Relaxed structures: Pmmn Ag3Sn(001) on P41212 TeO2(101)

3 cells of Ag3Sn(001) on 2 of TeO2(101), with [100] along [010]; the film is strained by +0.3% and −0.6% in the plane and +0.4% along its normal. The learned potential PET-MAD placed the film on the substrate, for up to three pairs of terminations. DFT then relaxed up to 6 Å on each side of the interface, with the rest of the substrate held and the rest of the film rigid, and the same atoms of each slab alone.

The interface (54 Ag, 80 O, 18 Sn and 40 Te atoms), relaxed in r2SCAN+rVV10:
192
Lattice="4.7759 0 0 0 17.9522 0 0 0 50.4" pbc="T T F"
O 3.868 0.232 7.686
O 3.868 9.208 7.686
Te 4.733 7.467 7.787
Te 4.733 16.443 7.787
O 0.721 5.413 7.929
O 0.721 14.389 7.929
O 4.028 2.971 8.186
O 4.028 11.947 8.186
Te 2.676 1.696 8.516
Te 2.676 10.672 8.516
O 3.372 6.709 8.866
O 3.372 15.685 8.866
O 1.035 8.15 9.275
O 1.035 17.126 9.275
Te 0.17 4.393 9.411
Te 0.17 13.369 9.411
O 1.564 3.124 9.666
O 1.564 12.101 9.666
O 3.112 1.051 10.254
O 3.112 10.027 10.254
Te 2.272 7.318 10.549
Te 2.272 16.294 10.549
O 1.621 5.573 10.558
O 1.621 14.549 10.558
Te 4.685 1.395 11.698
Te 4.685 10.371 11.698
O 4.13 3.183 11.91
O 0.658 7.744 11.859
O 4.13 12.16 11.91
O 0.658 16.72 11.859
O 3.628 5.796 12.417
O 3.628 14.772 12.417
Te 2.497 4.29 12.719
Te 2.497 13.266 12.719
O 3.543 0.507 12.922
O 3.543 9.484 12.922
O 1.155 1.86 13.342
O 1.155 10.836 13.342
Te 0.109 7.053 13.545
Te 0.109 16.029 13.545
O 1.233 5.567 13.832
O 1.233 14.544 13.832
O 3.044 3.693 14.421
O 1.731 8.14 14.355
O 3.044 12.669 14.421
O 1.731 17.116 14.355
Te 2.279 0.957 14.556
Te 2.279 9.933 14.556
Te 4.667 3.952 15.752
Te 4.667 12.928 15.752
O 0.656 1.215 15.887
O 0.656 10.191 15.887
O 4.119 5.744 15.952
O 4.119 14.72 15.952
O 3.62 8.317 16.476
O 3.62 17.293 16.476
Te 2.497 6.831 16.763
Te 2.497 15.807 16.763
O 3.543 3.049 16.966
O 3.543 12.025 16.966
O 1.155 4.401 17.386
O 1.155 13.377 17.386
Te 0.109 0.618 17.589
Te 0.109 9.594 17.589
O 1.233 8.109 17.876
O 1.233 17.085 17.876
O 1.731 1.705 18.399
O 1.731 10.681 18.399
O 3.044 6.234 18.465
O 3.044 15.21 18.465
Te 2.279 3.498 18.6
Te 2.279 12.474 18.6
Te 4.667 6.493 19.795
Te 4.667 15.469 19.795
O 0.656 3.756 19.931
O 0.656 12.732 19.931
O 4.119 8.285 19.996
O 4.119 17.261 19.996
O 3.62 1.882 20.519
O 3.62 10.858 20.519
Te 2.497 0.396 20.806
Te 2.497 9.372 20.806
O 3.543 5.59 21.01
O 3.543 14.566 21.01
O 1.155 6.942 21.429
O 1.155 15.918 21.429
Te 0.108 12.131 21.639
Te 0.121 3.177 21.651
O 1.262 10.667 21.933
O 1.214 1.656 21.964
O 1.754 4.252 22.424
O 3.036 8.704 22.483
O 1.723 13.242 22.454
O 3.055 17.693 22.493
Te 2.318 6.043 22.639
Te 2.28 15.02 22.646
Te 4.743 8.988 23.748
Te 4.582 0.174 23.862
O 3.896 1.924 23.889
O 4.047 10.762 23.936
O 0.709 15.336 24.1
O 0.844 6.238 24.156
O 3.811 13.265 24.626
O 3.659 4.479 24.724
Te 2.55 11.795 24.897
Te 2.438 3.085 24.959
O 3.762 8.041 25.023
O 3.347 17.281 25.076
O 1.376 9.604 25.183
O 0.927 0.757 25.557
Te 0.088 14.56 25.71
Te 0.118 5.945 25.865
O 1.422 13.341 26.181
O 1.271 4.405 26.382
O 3.024 2.18 26.493
O 3.123 11.136 26.544
Te 2.319 0.068 26.638
O 1.444 7.185 26.74
Te 2.367 9.01 26.753
O 1.411 16.238 26.786
Sn 1.11 3.958 28.599
Sn 0.786 10.024 28.889
Ag 0.995 12.973 28.867
Sn 1.01 15.925 28.881
Ag 1.004 1.014 29.101
Ag 1.052 6.889 29.081
Ag 3.442 2.547 29.648
Ag 3.467 5.368 29.676
Ag 3.286 11.452 29.699
Ag 3.399 14.484 29.69
Ag 3.439 17.366 29.747
Ag 3.405 8.463 29.796
Ag 1.055 8.502 31.413
Ag 1.013 11.459 31.419
Ag 1.072 2.505 31.494
Ag 1.073 5.438 31.452
Ag 1.052 14.413 31.465
Ag 1.079 17.402 31.492
Sn 3.459 0.988 32.218
Sn 3.436 12.95 32.245
Ag 3.459 3.966 32.277
Sn 3.454 6.94 32.262
Ag 3.434 9.972 32.335
Ag 3.46 15.917 32.32
Sn 1.061 3.972 34.044
Sn 1.061 9.956 34.044
Sn 1.061 15.941 34.044
Ag 1.061 0.98 34.073
Ag 1.061 6.965 34.073
Ag 1.061 12.948 34.073
Ag 3.449 2.479 34.925
Ag 3.448 5.466 34.923
Ag 3.449 8.463 34.925
Ag 3.448 11.45 34.923
Ag 3.449 14.447 34.925
Ag 3.448 17.434 34.923
Ag 1.06 2.474 36.613
Ag 1.061 5.471 36.613
Ag 1.06 8.458 36.613
Ag 1.061 11.455 36.613
Ag 1.06 14.442 36.613
Ag 1.061 17.439 36.613
Sn 3.449 0.98 37.493
Ag 3.449 3.972 37.464
Sn 3.449 6.964 37.493
Ag 3.449 9.957 37.464
Sn 3.449 12.948 37.493
Ag 3.449 15.941 37.464
Sn 1.06 3.973 39.21
Sn 1.06 9.957 39.21
Sn 1.06 15.941 39.21
Ag 1.059 0.98 39.271
Ag 1.059 6.964 39.271
Ag 1.059 12.948 39.271
Ag 3.45 2.449 40.077
Ag 3.448 5.495 40.078
Ag 3.45 8.433 40.077
Ag 3.448 11.479 40.078
Ag 3.45 14.417 40.077
Ag 3.448 17.463 40.078
Ag 1.064 2.447 41.827
Ag 1.063 5.499 41.826
Ag 1.064 8.431 41.827
Ag 1.063 11.483 41.826
Ag 1.064 14.415 41.827
Ag 1.063 17.467 41.826
Ag 3.451 3.972 42.482
Ag 3.451 9.956 42.482
Ag 3.451 15.94 42.482
Sn 3.45 0.983 42.709
Sn 3.45 6.967 42.709
Sn 3.45 12.951 42.709

The strained slab of Pmmn Ag3Sn(001) alone (54 Ag and 18 Sn atoms), relaxed in r2SCAN+rVV10:
72
Lattice="4.7759 0 0 0 17.9522 0 0 0 26.88" pbc="T T F"
Sn 1.151 3.973 6.504
Sn 1.151 9.957 6.504
Sn 1.151 15.941 6.503
Ag 1.151 0.981 6.749
Ag 1.151 6.965 6.749
Ag 1.151 12.95 6.749
Ag 3.538 2.519 7.392
Ag 3.539 5.428 7.393
Ag 3.538 8.502 7.393
Ag 3.538 11.411 7.392
Ag 3.538 14.487 7.393
Ag 3.538 17.395 7.392
Ag 1.15 2.511 9.128
Ag 1.15 5.436 9.129
Ag 1.149 8.495 9.129
Ag 1.15 11.421 9.129
Ag 1.15 14.48 9.129
Ag 1.15 17.405 9.129
Sn 3.537 0.982 9.939
Sn 3.537 6.966 9.939
Sn 3.537 12.95 9.939
Ag 3.537 3.974 9.953
Ag 3.537 9.958 9.953
Ag 3.537 15.942 9.954
Ag 1.148 0.983 11.744
Sn 1.148 3.975 11.715
Ag 1.148 6.967 11.744
Sn 1.148 9.959 11.715
Ag 1.148 12.951 11.744
Sn 1.148 15.943 11.715
Ag 3.537 2.481 12.596
Ag 3.536 5.468 12.594
Ag 3.537 8.465 12.596
Ag 3.536 11.452 12.594
Ag 3.537 14.449 12.596
Ag 3.536 17.436 12.594
Ag 1.148 2.476 14.284
Ag 1.148 5.473 14.284
Ag 1.148 8.46 14.284
Ag 1.148 11.458 14.284
Ag 1.148 14.444 14.284
Ag 1.148 17.442 14.284
Ag 3.536 3.975 15.135
Ag 3.536 9.959 15.135
Ag 3.536 15.943 15.135
Sn 3.536 0.983 15.164
Sn 3.536 6.966 15.164
Sn 3.536 12.951 15.164
Ag 1.146 0.982 16.942
Sn 1.148 3.975 16.881
Ag 1.146 6.966 16.942
Sn 1.148 9.959 16.881
Ag 1.146 12.95 16.942
Sn 1.148 15.943 16.881
Ag 3.538 2.451 17.748
Ag 3.535 5.497 17.749
Ag 3.538 8.435 17.748
Ag 3.535 11.481 17.749
Ag 3.538 14.419 17.748
Ag 3.535 17.465 17.749
Ag 1.151 2.449 19.498
Ag 1.151 5.501 19.497
Ag 1.151 8.433 19.498
Ag 1.151 11.485 19.497
Ag 1.151 14.417 19.498
Ag 1.151 17.47 19.497
Ag 3.538 3.974 20.154
Ag 3.538 9.958 20.154
Ag 3.538 15.942 20.154
Sn 3.537 0.985 20.38
Sn 3.537 6.969 20.38
Sn 3.537 12.953 20.38
